Relaxed point defects in NbS2I2 (C2/m)

Each is one defect in a periodic cell, named by the atoms that it adds and removes. Nearby atoms may have rearranged, and its site needn't be the most stable one. Unless it was free, the lattice is the bulk crystal's, which may come from another functional.

One Nb vacancy (I20Nb9S20, charge +1), relaxed in r2SCAN+rVV10:
49
Lattice="0 -11.694 0 -9.5826 0 6.8164 -8.2334 -5.847 -7.0732" pbc="T T T"
Nb -8.225 -7.298 -7.02
I -7 -9.426 -5.461
I -6.913 -13.856 -5.292
I -10.488 -8.188 -5.323
S -7.916 -5.756 -5.156
S -14.401 -11.727 -2.277
S -10.82 -5.828 -2.201
S -7.339 -11.705 -2.137
S -3.804 -5.821 -2.084
I -11.912 -14.053 -1.863
I -11.972 -9.333 -1.894
I -4.87 -9.395 -1.803
I -8.38 -8.148 -1.77
I -8.344 -3.54 -1.8
I -4.751 -13.954 -1.663
I -15.434 -15.387 -1.648
S -16.057 -11.762 -1.123
S -12.492 -5.838 -1.086
S -8.988 -11.713 -0.988
S -5.436 -5.811 -0.899
S -1.919 -11.667 -0.657
Nb -14.25 -10.255 -0.266
Nb -14.237 -13.176 -0.203
Nb -10.685 -7.269 -0.155
Nb -10.662 -4.409 -0.154
Nb -7.142 -13.127 -0.085
Nb -7.158 -10.271 -0.097
Nb -3.588 -7.324 -0.124
Nb -3.57 -4.431 -0.012
S -15.883 -5.875 0.528
S -12.378 -11.641 0.579
S -5.33 -11.69 0.828
S -1.75 -5.929 0.826
S -8.848 -5.849 0.762
I -2.369 -9.598 1.32
I -13.075 -8.121 1.425
I -12.96 -3.522 1.495
I -9.437 -14.009 1.552
I -9.469 -9.38 1.554
I -5.873 -8.21 1.577
I -5.855 -3.525 1.618
S -14.006 -11.711 1.774
S -10.512 -5.844 1.891
S -6.992 -11.686 1.959
S -3.402 -5.93 1.978
I -10.904 -8.015 4.971
S -9.882 -11.515 5.057
I -7.333 -2.29 5.118
I -10.824 -3.514 5.205

One Nb vacancy (I20Nb9S20, charge -1), relaxed in r2SCAN+rVV10:
49
Lattice="0 -11.694 0 -9.5826 0 6.8164 -8.2334 -5.847 -7.0732" pbc="T T T"
S -8.056 -5.422 -5.747
I -7.013 -9.509 -5.421
I -6.954 -13.852 -5.313
S -14.365 -11.771 -2.254
S -10.852 -5.85 -2.207
S -7.33 -11.681 -2.113
S -3.861 -5.872 -2.026
I -15.408 -15.229 -1.882
I -11.926 -9.391 -1.855
I -11.877 -14.006 -1.787
I -8.394 -8.162 -1.791
I -8.367 -3.534 -1.786
I -4.777 -13.938 -1.666
I -4.826 -9.415 -1.691
S -16.036 -11.79 -1.134
S -12.525 -5.848 -1.094
S -8.986 -11.695 -0.974
S -5.49 -5.819 -0.845
S -1.229 -11.214 -0.648
Nb -14.236 -13.184 -0.183
Nb -14.23 -10.337 -0.217
Nb -10.711 -7.284 -0.164
Nb -10.702 -4.429 -0.152
Nb -7.143 -13.107 -0.069
Nb -7.168 -10.252 -0.068
Nb -3.634 -7.285 0.014
Nb -3.606 -4.425 -0.005
S -15.935 -6.049 0.32
S -12.368 -11.72 0.671
S -8.875 -5.86 0.741
S -5.343 -11.659 0.866
S -1.817 -5.893 0.946
I -9.511 -9.382 1.548
I -13.068 -8.15 1.451
I -13.028 -3.615 1.496
I -6.035 -8.116 1.605
I -5.862 -3.471 1.621
I -9.453 -2.336 1.561
I -2.257 -2.228 1.586
I -2.569 -9.391 1.739
S -14.007 -11.747 1.842
S -10.526 -5.867 1.888
S -7.015 -11.682 1.982
S -3.491 -5.827 2.062
S -9.539 -11.872 4.814
I -10.918 -7.961 5.143
I -10.873 -3.65 5.132
I -7.248 -2.511 5.082
Nb -9.511 -1.644 6.722

One Nb vacancy (I20Nb9S20, charge -3), relaxed in r2SCAN+rVV10:
49
Lattice="0 -11.694 0 -9.5826 0 6.8164 -8.2334 -5.847 -7.0732" pbc="T T T"
I -6.96 -9.488 -5.451
I -6.916 -13.848 -5.369
S -8.055 -6.151 -4.83
S -14.332 -11.702 -2.308
S -10.806 -5.837 -2.24
S -7.315 -11.678 -2.112
S -3.831 -5.875 -2.043
I -15.346 -15.202 -1.925
I -11.823 -13.982 -1.851
I -11.922 -9.336 -1.889
I -15.471 -8.169 -1.875
I -8.371 -8.184 -1.777
I -8.323 -3.516 -1.817
I -4.784 -13.961 -1.676
I -4.826 -9.423 -1.708
S -16.013 -11.739 -1.202
S -12.485 -5.821 -1.128
S -8.971 -11.695 -0.971
S -5.467 -5.842 -0.865
S -1.601 -11.544 -0.843
Nb -14.218 -13.147 -0.255
Nb -14.232 -10.284 -0.249
Nb -10.688 -7.266 -0.181
Nb -10.662 -4.405 -0.193
Nb -7.127 -13.115 -0.073
Nb -7.155 -10.254 -0.06
Nb -3.595 -7.305 -0.005
Nb -3.585 -4.44 -0.009
Nb -0.006 -1.36 0.004
S -12.346 -11.681 0.601
S -16.229 -5.683 0.586
S -8.845 -5.844 0.716
S -5.329 -11.669 0.876
S -1.801 -5.895 0.941
I -13.035 -8.11 1.432
I -12.992 -3.573 1.444
I -9.445 -14.031 1.533
I -9.499 -9.369 1.553
I -5.995 -8.137 1.604
I -5.897 -3.503 1.618
I -2.345 -2.326 1.636
I -2.47 -9.362 1.661
S -13.978 -11.723 1.783
S -10.5 -5.833 1.859
S -7.009 -11.691 1.987
S -3.483 -5.864 2.047
S -9.761 -11.986 4.58
I -10.895 -7.997 5.115
I -10.861 -3.627 5.182

One Nb vacancy (I20Nb9S20, charge -2, atomic moments summing to 0.6 μB), relaxed in r2SCAN+rVV10:
49
Lattice="0 -11.694 0 -9.5826 0 6.8164 -8.2334 -5.847 -7.0732" pbc="T T T"
Nb -8.231 -7.222 -7.067
I -6.985 -9.461 -5.451
I -6.934 -13.867 -5.371
S -7.985 -6.081 -4.847
S -14.369 -11.71 -2.302
S -10.815 -5.844 -2.229
S -7.303 -11.688 -2.122
S -3.804 -5.876 -2.046
I -15.41 -15.243 -1.919
I -11.867 -14.004 -1.852
I -11.947 -9.346 -1.885
I -15.494 -8.137 -1.872
I -8.372 -8.184 -1.774
I -8.337 -3.523 -1.807
I -4.763 -13.966 -1.681
I -4.815 -9.422 -1.715
S -16.045 -11.741 -1.188
S -12.493 -5.834 -1.118
S -8.961 -11.701 -0.983
S -5.44 -5.846 -0.87
S -1.585 -11.476 -0.79
Nb -14.246 -13.153 -0.243
Nb -14.25 -10.288 -0.248
Nb -10.695 -7.275 -0.175
Nb -10.674 -4.415 -0.182
Nb -7.12 -13.123 -0.08
Nb -7.143 -10.264 -0.071
Nb -3.569 -7.308 -0.019
Nb -3.568 -4.441 -0.011
S -16.239 -5.616 0.537
S -12.375 -11.689 0.606
S -8.855 -5.852 0.728
S -5.32 -11.681 0.864
S -1.772 -5.893 0.927
I -13.051 -8.118 1.436
I -9.442 -14.03 1.53
I -9.487 -9.382 1.542
I -13.007 -3.578 1.453
I -5.944 -8.162 1.605
I -5.885 -3.516 1.614
I -2.323 -2.293 1.625
I -2.405 -9.407 1.658
S -14.009 -11.725 1.785
S -10.513 -5.843 1.867
S -6.998 -11.698 1.974
S -3.447 -5.869 2.04
S -9.821 -11.911 4.605
I -10.886 -8.021 5.112
I -10.835 -3.599 5.188

One S vacancy (I20Nb10S19, charge +2), loosely relaxed in r2SCAN+rVV10:
49
Lattice="0 -11.694 0 -9.5826 0 6.8164 -8.2334 -5.847 -7.0732" pbc="T T T"
S -7.43 -5.858 -5.594
I -10.468 -15.299 -5.474
I -6.999 -9.399 -5.463
I -10.474 -8.089 -5.471
I -6.981 -14 -5.442
S -14.361 -11.686 -2.276
S -10.807 -5.85 -2.204
S -7.264 -11.686 -2.118
S -3.785 -5.837 -2.079
I -15.442 -15.354 -1.826
I -11.895 -13.997 -1.84
I -11.91 -9.381 -1.843
I -8.339 -8.159 -1.786
I -15.452 -8.031 -1.829
I -8.341 -3.532 -1.799
I -4.777 -14.004 -1.731
I -4.784 -9.385 -1.724
S -16.041 -11.712 -1.167
S -12.479 -5.844 -1.073
S -8.918 -11.71 -0.966
S -1.786 -11.7 -0.976
S -5.401 -5.868 -0.884
Nb -14.219 -13.128 -0.217
Nb -14.229 -10.257 -0.221
Nb -10.675 -7.31 -0.171
Nb -10.671 -4.396 -0.169
Nb -7.101 -13.175 -0.096
Nb -7.101 -10.221 -0.089
Nb -3.544 -7.284 -0.043
Nb -3.546 -4.413 -0.044
S -12.412 -11.688 0.712
S -8.853 -5.834 0.726
S -5.29 -11.687 0.784
S -1.705 -5.826 0.841
I -9.426 -14.019 1.535
I -9.409 -9.359 1.538
I -13.029 -8.124 1.451
I -13.025 -3.575 1.451
I -5.825 -8.184 1.61
I -5.844 -3.523 1.598
S -14.091 -11.691 1.824
S -6.953 -11.707 1.928
S -10.518 -5.86 1.862
S -3.346 -5.862 2.006
S -9.703 -11.678 4.707
I -10.84 -8.092 5.07
I -10.833 -3.613 5.068
Nb -9.571 -10.174 6.696
Nb -9.583 -1.509 6.686

One S vacancy (I20Nb10S19, charge +4), loosely relaxed in r2SCAN+rVV10:
49
Lattice="0 -11.694 0 -9.5826 0 6.8164 -8.2334 -5.847 -7.0732" pbc="T T T"
S -7.405 -5.855 -5.666
I -10.467 -15.271 -5.456
I -6.996 -13.982 -5.475
I -7.018 -9.424 -5.48
I -10.474 -8.114 -5.46
S -14.362 -11.685 -2.282
S -10.803 -5.84 -2.188
S -7.248 -11.667 -2.094
S -3.803 -5.833 -2.089
I -11.92 -9.382 -1.853
I -15.448 -15.315 -1.825
I -11.874 -13.985 -1.841
I -8.338 -8.169 -1.774
I -15.456 -8.074 -1.844
I -8.325 -3.537 -1.792
I -4.78 -14.008 -1.745
I -4.78 -9.372 -1.74
S -16.04 -11.721 -1.174
S -12.475 -5.867 -1.047
S -8.899 -11.736 -0.93
S -1.757 -11.707 -0.901
S -5.418 -5.879 -0.895
Nb -14.202 -13.117 -0.222
Nb -14.227 -10.274 -0.215
Nb -10.691 -7.362 -0.177
Nb -10.689 -4.348 -0.178
Nb -7.083 -13.203 -0.091
Nb -7.091 -10.171 -0.086
Nb -3.554 -7.274 -0.048
Nb -3.573 -4.42 -0.045
S -12.397 -11.676 0.715
S -8.88 -5.811 0.687
S -5.292 -11.66 0.757
S -1.714 -5.817 0.837
I -9.431 -14.02 1.547
I -9.432 -9.37 1.526
I -13.023 -8.15 1.458
I -13.009 -3.541 1.457
I -5.835 -8.181 1.616
I -5.868 -3.529 1.603
S -14.068 -11.704 1.834
S -10.546 -5.871 1.83
S -6.951 -11.712 1.915
S -3.349 -5.859 2.007
S -9.67 -11.682 4.764
I -10.835 -8.103 5.072
I -10.845 -3.599 5.06
Nb -9.566 -10.088 6.704
Nb -9.569 -1.602 6.702

One S vacancy (I20Nb10S19, charge -2), loosely relaxed in r2SCAN+rVV10:
49
Lattice="0 -11.694 0 -9.5826 0 6.8164 -8.2334 -5.847 -7.0732" pbc="T T T"
I -6.978 -14.026 -5.415
I -6.997 -9.379 -5.415
S -7.759 -5.849 -5.302
S -14.414 -11.692 -2.247
S -10.822 -5.853 -2.204
S -7.261 -11.698 -2.145
S -3.741 -5.847 -2.062
I -15.477 -15.334 -1.77
I -11.928 -13.989 -1.841
I -11.955 -9.368 -1.828
I -8.353 -8.162 -1.773
I -8.376 -3.518 -1.779
I -4.814 -9.367 -1.718
I -15.449 -8.011 -1.74
I -4.798 -2.322 -1.719
S -16.098 -11.683 -1.14
S -12.499 -5.84 -1.086
S -8.944 -11.686 -1.03
S -1.927 -11.689 -0.981
S -5.413 -5.845 -0.935
Nb -14.276 -13.118 -0.192
Nb -14.269 -10.269 -0.195
Nb -10.683 -4.421 -0.156
Nb -7.115 -13.114 -0.091
Nb -7.106 -10.271 -0.105
Nb -10.691 -7.271 -0.143
Nb -3.569 -7.27 -0.016
Nb -3.563 -4.427 -0.024
S -12.441 -11.7 0.729
S -5.272 -11.697 0.837
S -8.843 -5.854 0.759
S -1.726 -5.853 0.896
I -9.445 -14.01 1.522
I -9.458 -9.393 1.519
I -13.037 -8.129 1.477
I -13.044 -3.583 1.476
I -2.332 -9.403 1.638
I -5.893 -8.168 1.598
I -5.914 -3.534 1.61
I -2.324 -2.299 1.632
S -14.118 -11.692 1.849
S -6.98 -11.683 1.937
S -10.516 -5.837 1.89
S -3.404 -5.847 2.023
S -9.781 -11.703 4.729
I -10.826 -8.118 5.127
I -10.836 -3.582 5.12
Nb -9.634 -10.314 6.74
Nb -9.643 -1.383 6.744

One S vacancy (I20Nb10S19, charge +1, atomic moments summing to 0.8 μB), loosely relaxed in r2SCAN+rVV10:
49
Lattice="0 -11.694 0 -9.5826 0 6.8164 -8.2334 -5.847 -7.0732" pbc="T T T"
S -7.426 -5.851 -5.564
I -10.47 -15.297 -5.474
I -6.986 -14.003 -5.478
I -7.006 -9.401 -5.47
I -10.467 -8.1 -5.48
S -14.352 -11.689 -2.276
S -10.812 -5.846 -2.211
S -7.27 -11.692 -2.148
S -3.783 -5.848 -2.084
I -15.45 -15.331 -1.826
I -11.908 -14.008 -1.843
I -11.926 -9.371 -1.833
I -8.341 -8.151 -1.786
I -15.443 -8.05 -1.836
I -8.35 -3.536 -1.78
I -4.78 -14.005 -1.732
I -4.782 -9.382 -1.723
S -16.033 -11.698 -1.171
S -12.48 -5.846 -1.086
S -8.928 -11.698 -1.008
S -1.789 -11.699 -0.99
S -5.407 -5.854 -0.9
Nb -14.208 -13.122 -0.223
Nb -14.221 -10.264 -0.217
Nb -10.662 -7.276 -0.161
Nb -10.666 -4.417 -0.161
Nb -7.101 -13.129 -0.102
Nb -7.107 -10.262 -0.099
Nb -3.558 -7.28 -0.044
Nb -3.566 -4.419 -0.043
S -12.411 -11.689 0.724
S -5.28 -11.694 0.811
S -8.843 -5.846 0.76
S -1.724 -5.843 0.848
I -9.417 -14.011 1.53
I -9.425 -9.386 1.534
I -13.012 -8.141 1.453
I -13.016 -3.554 1.455
I -5.822 -8.195 1.603
I -5.837 -3.513 1.602
S -14.092 -11.696 1.829
S -6.942 -11.699 1.944
S -10.511 -5.848 1.885
S -3.367 -5.852 2.006
S -9.701 -11.689 4.693
I -10.833 -8.096 5.076
I -10.835 -3.597 5.084
Nb -9.567 -10.197 6.696
Nb -9.563 -1.498 6.694

One S vacancy (I20Nb10S19, charge -1, atomic moments summing to 0.8 μB), relaxed in r2SCAN+rVV10:
49
Lattice="0 -11.694 0 -9.5826 0 6.8164 -8.2334 -5.847 -7.0732" pbc="T T T"
I -6.995 -13.993 -5.403
I -7.001 -9.402 -5.408
S -7.612 -5.851 -5.349
S -14.409 -11.692 -2.248
S -10.834 -5.847 -2.205
S -7.287 -11.694 -2.14
S -3.769 -5.845 -2.048
I -15.454 -15.373 -1.786
I -11.94 -13.998 -1.821
I -11.941 -9.385 -1.828
I -8.369 -8.151 -1.779
I -15.453 -8.007 -1.772
I -8.37 -3.536 -1.789
I -4.819 -14.008 -1.708
I -4.824 -9.373 -1.717
S -16.086 -11.693 -1.136
S -12.5 -5.845 -1.076
S -8.952 -11.693 -1.01
S -1.896 -11.691 -1.018
S -5.412 -5.846 -0.89
Nb -14.274 -13.129 -0.195
Nb -14.276 -10.258 -0.193
Nb -10.687 -7.275 -0.154
Nb -10.687 -4.417 -0.155
Nb -7.129 -13.126 -0.091
Nb -7.131 -10.261 -0.091
Nb -3.563 -7.279 -0.01
Nb -3.564 -4.414 -0.01
S -12.446 -11.693 0.716
S -5.307 -11.693 0.828
S -8.859 -5.847 0.755
S -1.74 -5.846 0.901
I -9.45 -14.006 1.54
I -9.454 -9.384 1.529
I -13.029 -8.119 1.478
I -13.035 -3.582 1.465
I -2.32 -9.423 1.641
I -5.896 -8.168 1.62
I -5.899 -3.527 1.615
I -2.317 -2.273 1.646
S -14.113 -11.695 1.843
S -10.518 -5.845 1.892
S -6.977 -11.693 1.953
S -3.402 -5.847 2.036
S -9.79 -11.695 4.685
I -10.844 -8.09 5.12
I -10.851 -3.598 5.111
Nb -9.627 -10.314 6.726
Nb -9.63 -1.38 6.726

One S vacancy (I20Nb10S19, charge -3, atomic moments summing to 0.8 μB), loosely relaxed in r2SCAN+rVV10:
49
Lattice="0 -11.694 0 -9.5826 0 6.8164 -8.2334 -5.847 -7.0732" pbc="T T T"
I -7.044 -13.994 -5.406
I -7.025 -9.395 -5.425
I -10.537 -8.105 -5.422
S -7.534 -5.842 -5.377
S -14.388 -11.702 -2.235
S -10.798 -5.854 -2.199
S -7.247 -11.695 -2.124
S -3.763 -5.844 -2.043
I -15.471 -15.367 -1.781
I -11.92 -14.01 -1.812
I -11.946 -9.376 -1.814
I -8.357 -8.162 -1.77
I -15.453 -8.008 -1.791
I -8.336 -3.537 -1.78
I -4.799 -9.362 -1.711
I -4.792 -2.323 -1.701
S -16.111 -11.684 -1.161
S -12.502 -5.838 -1.106
S -8.974 -11.691 -1.044
S -1.914 -11.688 -1
S -5.426 -5.84 -0.894
Nb -14.307 -13.115 -0.164
Nb -14.287 -10.27 -0.192
Nb -10.657 -4.433 -0.169
Nb -7.136 -13.109 -0.08
Nb -7.128 -10.279 -0.09
Nb -10.687 -7.263 -0.143
Nb -3.558 -7.266 -0.019
Nb -3.551 -4.422 -0.023
S -12.453 -11.699 0.741
S -5.272 -11.697 0.845
S -8.824 -5.862 0.798
S -1.721 -5.848 0.914
I -9.476 -14 1.531
I -9.474 -9.389 1.532
I -13.061 -8.127 1.469
I -13.073 -3.552 1.463
I -2.302 -9.446 1.638
I -5.887 -8.186 1.624
I -5.901 -3.515 1.617
S -14.143 -11.684 1.852
S -7.001 -11.692 1.941
S -10.555 -5.838 1.874
S -3.413 -5.844 2.027
S -9.814 -11.684 4.681
I -10.84 -8.098 5.109
I -10.833 -3.601 5.107
Nb -9.636 -10.319 6.729
Nb -9.643 -1.392 6.71

One I vacancy (I19Nb10S20, charge +1), loosely relaxed in r2SCAN+rVV10:
49
Lattice="0 -11.694 0 -9.5826 0 6.8164 -8.2334 -5.847 -7.0732" pbc="T T T"
I -10.425 -15.165 -5.457
I -6.978 -9.389 -5.387
S -8.178 -5.908 -5.026
S -14.47 -11.642 -2.291
S -10.837 -5.835 -2.209
S -7.283 -11.692 -2.146
S -3.741 -5.866 -2.113
I -11.833 -13.919 -1.903
I -15.488 -8.147 -1.856
I -4.814 -14.012 -1.754
I -11.93 -9.391 -1.824
I -8.363 -8.142 -1.766
I -8.34 -3.543 -1.775
I -15.542 -15.199 -1.703
I -4.8 -9.404 -1.733
S -12.509 -5.82 -1.09
S -16.028 -11.753 -1.008
S -1.872 -11.795 -0.961
S -8.941 -11.694 -1.008
S -5.399 -5.868 -0.973
Nb -14.012 -13.072 -0.34
Nb -14.228 -10.244 -0.202
Nb -10.684 -7.254 -0.156
Nb -10.679 -4.394 -0.169
Nb -7.111 -13.123 -0.098
Nb -7.119 -10.26 -0.095
Nb -3.572 -7.288 -0.058
Nb -3.575 -4.437 -0.065
Nb -0.119 -10.349 -0.018
Nb -0.021 -1.484 -0.005
S -16.068 -5.817 0.698
S -5.293 -11.688 0.818
S -12.393 -11.618 0.811
S -1.736 -5.857 0.839
S -8.875 -5.823 0.775
I -13.074 -15.173 1.447
I -9.431 -14.005 1.518
I -9.439 -9.364 1.533
I -13.017 -8.128 1.459
I -5.863 -8.166 1.608
I -5.881 -3.555 1.573
I -2.332 -2.351 1.613
S -14.161 -11.767 1.784
S -10.552 -5.818 1.886
S -6.954 -11.692 1.954
S -3.388 -5.861 1.988
S -9.768 -11.75 4.753
I -10.822 -3.585 5.124
I -10.835 -8.196 5.151

One I vacancy (I19Nb10S20, charge -1, atomic moments summing to 1.6 μB), loosely relaxed in r2SCAN+rVV10:
49
Lattice="0 -11.694 0 -9.5826 0 6.8164 -8.2334 -5.847 -7.0732" pbc="T T T"
I -10.399 -15.071 -5.401
I -6.983 -9.362 -5.372
S -8.168 -5.885 -5.046
S -14.509 -11.579 -2.285
S -10.827 -5.858 -2.213
S -7.275 -11.697 -2.145
S -3.754 -5.868 -2.101
I -11.817 -13.993 -1.9
I -15.511 -8.147 -1.868
I -4.834 -14.029 -1.753
I -11.921 -9.401 -1.82
I -8.357 -8.15 -1.767
I -8.309 -3.566 -1.781
I -15.51 -15.164 -1.733
I -4.792 -9.404 -1.719
S -12.504 -5.84 -1.101
S -1.895 -11.807 -0.97
S -16.062 -11.745 -0.997
S -8.937 -11.695 -1.011
S -5.4 -5.878 -0.941
Nb -14.03 -13.051 -0.339
Nb -14.25 -10.241 -0.179
Nb -10.69 -7.271 -0.152
Nb -10.688 -4.407 -0.18
Nb -7.115 -13.131 -0.099
Nb -0.077 -10.358 -0.068
Nb -7.112 -10.264 -0.094
Nb -3.568 -4.429 -0.065
Nb -3.541 -7.285 -0.043
Nb -0.03 -1.476 -0.025
S -16.058 -5.841 0.687
S -5.288 -11.697 0.823
S -8.867 -5.832 0.76
S -1.727 -5.833 0.843
S -12.407 -11.579 0.852
I -13.038 -15.22 1.431
I -9.449 -14 1.518
I -9.417 -9.367 1.535
I -13.015 -8.092 1.493
I -5.848 -8.185 1.612
I -5.887 -3.551 1.575
I -2.348 -2.349 1.619
S -14.184 -11.776 1.811
S -10.538 -5.826 1.88
S -6.957 -11.699 1.952
S -3.379 -5.845 1.993
S -9.806 -11.789 4.709
I -10.85 -8.158 5.12
I -10.845 -3.612 5.102

One interstitial Nb atom (I20Nb11S20, charge +1), relaxed in r2SCAN+rVV10:
51
Lattice="0 -11.694 0 -9.5826 0 6.8164 -8.2334 -5.847 -7.0732" pbc="T T T"
I -7.092 -9.294 -5.377
I -7.138 -14.077 -5.266
S -8.114 -5.852 -5.064
I -11.805 -14.224 -2.248
S -10.823 -5.97 -2.241
S -14.387 -11.711 -2.084
S -7.152 -11.742 -2.114
S -3.732 -5.865 -2.123
I -12.003 -9.338 -1.863
I -15.486 -8.119 -1.87
I -15.469 -15.13 -1.789
I -4.834 -9.363 -1.758
I -8.431 -8.278 -1.805
I -8.267 -3.67 -1.77
I -4.749 -2.365 -1.75
S -16.158 -11.587 -1.11
S -12.481 -5.876 -1.09
S -1.808 -11.677 -1.034
S -5.38 -5.865 -0.974
S -9.212 -11.872 -0.5
Nb -10.697 -7.365 -0.172
Nb -10.571 -4.517 -0.233
Nb -7.05 -13.141 -0.146
Nb -7.191 -10.337 -0.109
Nb -14.353 -10.162 -0.11
Nb -3.563 -7.306 -0.085
Nb -3.536 -4.449 -0.073
Nb -11.031 -13.139 0.068
Nb -14.502 -12.965 0.085
S -12.35 -11.449 0.595
S -8.831 -5.985 0.738
S -16.016 -5.829 0.652
S -5.303 -11.662 0.785
S -1.722 -5.897 0.848
I -12.853 -15.037 1.422
I -2.382 -9.495 1.517
I -13.054 -8.068 1.506
I -9.451 -9.32 1.621
I -5.891 -8.184 1.552
I -5.787 -3.549 1.583
I -2.348 -2.27 1.572
S -10.52 -5.923 1.848
I -9.225 -2.664 1.796
S -6.945 -11.744 1.955
S -14.604 -11.574 1.957
S -3.383 -5.882 1.98
S -9.688 -11.669 4.71
I -10.815 -8.132 5.104
I -10.806 -3.577 5.111
Nb -9.602 -10.256 6.788
Nb -9.603 -1.41 6.769

One interstitial Nb atom (I20Nb11S20, charge +3), loosely relaxed in r2SCAN+rVV10:
51
Lattice="0 -11.694 0 -9.5826 0 6.8164 -8.2334 -5.847 -7.0732" pbc="T T T"
I -7.067 -14.103 -5.339
I -7.028 -9.295 -5.316
S -8.182 -5.851 -5.15
S -10.873 -5.873 -2.155
S -3.744 -5.873 -2.22
S -7.437 -11.65 -2.145
I -4.813 -13.971 -1.906
S -14.299 -11.721 -1.91
I -8.424 -15.179 -1.79
I -15.431 -15.125 -1.789
I -4.825 -9.395 -1.778
I -8.392 -8.141 -1.784
I -11.931 -14.018 -1.654
I -15.402 -8.309 -1.727
I -11.922 -9.437 -1.648
S -1.722 -11.72 -1.335
S -5.399 -5.852 -1.074
S -12.492 -5.893 -0.962
S -9.032 -11.63 -0.919
S -15.979 -11.72 -0.812
Nb -3.553 -7.263 -0.153
Nb -3.572 -4.404 -0.203
Nb -7.181 -13.073 -0.113
Nb -7.141 -10.227 -0.1
Nb -10.629 -7.3 -0.097
Nb -10.616 -4.449 -0.129
Nb -14.203 -13.218 0.077
Nb -14.146 -10.3 0.128
S -16.044 -5.835 0.628
S -1.695 -5.813 0.648
S -5.3 -11.675 0.719
S -12.085 -11.776 0.777
S -8.782 -5.862 0.756
I -2.345 -2.263 1.43
I -2.352 -9.431 1.463
I -5.821 -8.113 1.54
I -5.847 -3.517 1.466
I -9.384 -9.355 1.615
I -12.943 -8.144 1.611
I -13.099 -3.74 1.574
I -9.447 -2.365 1.665
S -6.901 -11.683 1.937
S -10.412 -5.86 1.936
S -3.301 -5.784 1.859
S -14.486 -11.726 2.245
Nb -12.534 -13.028 2.706
S -9.443 -11.692 4.664
I -10.959 -3.371 4.81
I -10.786 -8.129 5.046
Nb -9.606 -10.25 6.707
Nb -9.582 -1.439 6.704

One interstitial Nb atom (I20Nb11S20, charge -1), loosely relaxed in r2SCAN+rVV10:
51
Lattice="0 -11.694 0 -9.5826 0 6.8164 -8.2334 -5.847 -7.0732" pbc="T T T"
Nb -8.27 -7.279 -7.04
I -10.556 -15.233 -5.393
I -7.024 -14.044 -5.41
I -7.018 -9.359 -5.36
S -8.099 -5.842 -5.006
S -6.725 -11.547 -2.337
S -14.317 -11.692 -2.19
S -10.89 -5.812 -2.237
S -3.72 -5.846 -2.016
I -15.538 -15.21 -1.85
I -11.973 -14.08 -1.85
I -11.998 -9.271 -1.921
I -4.622 -2.441 -1.897
I -4.751 -9.205 -1.775
I -15.524 -8.171 -1.827
I -8.427 -8.155 -1.818
I -8.37 -3.562 -1.695
S -9.074 -11.911 -1.074
S -16.006 -11.698 -1.092
S -12.574 -5.836 -1.133
S -1.888 -11.713 -0.907
S -5.394 -5.836 -0.904
Nb -6.758 -12.932 -0.367
Nb -7.043 -10.3 -0.221
Nb -10.76 -7.268 -0.214
Nb -14.205 -13.104 -0.128
Nb -14.194 -10.281 -0.116
Nb -10.767 -4.446 -0.148
Nb -0.045 -10.274 0.014
Nb -3.568 -7.252 0.032
Nb -3.574 -4.416 0.019
S -5.039 -11.585 0.5
S -12.044 -11.453 0.556
S -16.031 -5.845 0.667
S -8.93 -5.863 0.76
Nb -9.836 -11.889 1.037
S -1.783 -5.817 1.041
I -13.077 -8.077 1.467
I -13.119 -3.63 1.451
I -5.888 -3.413 1.531
I -9.486 -9.17 1.593
I -5.874 -8.211 1.582
I -2.351 -2.28 1.671
S -14.311 -11.761 1.837
S -7.527 -11.687 1.801
S -10.623 -5.922 1.868
I -9.67 -2.706 1.96
S -3.494 -5.833 2.099
S -9.797 -11.709 4.778
I -10.802 -8.078 5.235
I -10.76 -3.67 5.301

One interstitial Nb atom (I20Nb11S20, charge -3), loosely relaxed in r2SCAN+rVV10:
51
Lattice="0 -11.694 0 -9.5826 0 6.8164 -8.2334 -5.847 -7.0732" pbc="T T T"
Nb -8.257 -7.279 -7.054
I -7.033 -14.091 -5.365
I -7.056 -9.336 -5.358
S -8.11 -5.853 -5.007
S -6.902 -11.935 -2.158
S -14.279 -11.686 -2.156
S -10.892 -5.845 -2.206
S -3.676 -5.867 -2.063
I -11.985 -14.146 -1.911
I -11.985 -9.21 -1.886
I -4.626 -2.503 -1.873
I -15.514 -15.197 -1.814
I -4.695 -9.263 -1.845
I -15.497 -8.159 -1.82
I -8.32 -8.034 -1.676
I -8.397 -3.545 -1.73
S -9.104 -11.383 -1.453
S -15.983 -11.691 -1.067
S -12.575 -5.827 -1.094
S -5.361 -5.835 -0.968
S -1.874 -11.715 -0.925
Nb -6.852 -10.457 -0.209
Nb -10.753 -4.425 -0.158
Nb -14.154 -13.067 -0.067
Nb -14.167 -10.298 -0.071
Nb -10.766 -7.238 -0.135
Nb -0.041 -10.279 0.02
Nb -3.565 -7.279 -0.02
Nb -3.537 -4.428 -0.041
Nb -7.232 -13.094 0.052
S -12.044 -11.695 0.427
S -5.119 -11.877 0.521
Nb -9.649 -11.635 0.69
S -16.031 -5.845 0.68
S -8.93 -5.844 0.803
S -1.753 -5.871 0.966
I -13.143 -8.015 1.485
I -13.048 -3.592 1.525
I -2.373 -9.435 1.648
I -5.878 -8.212 1.56
I -5.882 -3.552 1.569
I -2.338 -2.31 1.647
I -9.516 -2.532 1.696
I -9.68 -9.08 1.767
S -14.434 -11.683 1.89
S -7.563 -11.545 1.949
S -10.625 -5.809 1.91
S -3.453 -5.846 2.044
S -9.774 -11.701 4.769
I -10.759 -8.071 5.227
I -10.703 -3.658 5.226
